Relaxed structures from a DFT study of gaseous SiMe(NEt2); name: (diethylamido)(methyl)silicon

They can include metastable forms and fragments. An ion may have rearranged or come apart. Learned potentials proposed many of the starting structures.

The neutral form of SiMe(NEt2) (5 C, 13 H, 1 N and 1 Si atoms, singlet), relaxed in ωB97X-D3(BJ):
20
pbc="F F F"
Si 0.264 0.589 -1.938
C -1.291 1.688 -1.861
H -1.274 2.407 -1.024
H -2.203 1.074 -1.754
H -1.388 2.26 -2.797
C -0.106 1.283 1.674
C -0.619 0.179 0.751
N 0.288 -0.089 -0.365
C 1.365 -1.034 -0.046
C 0.909 -2.491 -0.045
H -0.794 1.437 2.522
H -0.013 2.233 1.127
H 0.885 1.033 2.084
H -0.769 -0.75 1.327
H -1.607 0.454 0.356
H 1.808 -0.769 0.93
H 2.162 -0.903 -0.796
H 0.539 -2.774 -1.043
H 0.1 -2.668 0.681
H 1.745 -3.159 0.217

The cation of SiMe(NEt2) (5 C, 13 H, 1 N and 1 Si atoms, charge +1, doublet), relaxed in ωB97X-D3(BJ):
20
pbc="F F F"
Si 0.726 -0.75 -1.228
C 2.545 -0.387 -1.284
H 2.965 -0.649 -2.265
H 2.696 0.687 -1.089
H 3.046 -0.983 -0.503
C -2.138 -1.257 -1.032
C -1.595 -0.555 0.2
N -0.145 -0.3 0.097
C 0.472 0.4 1.251
C 0.182 1.895 1.256
H -1.657 -2.239 -1.185
H -2.006 -0.644 -1.941
H -3.216 -1.441 -0.921
H -2.103 0.41 0.351
H -1.763 -1.163 1.103
H 1.557 0.219 1.229
H 0.091 -0.087 2.162
H 0.658 2.36 2.132
H 0.581 2.38 0.352
H -0.896 2.105 1.315
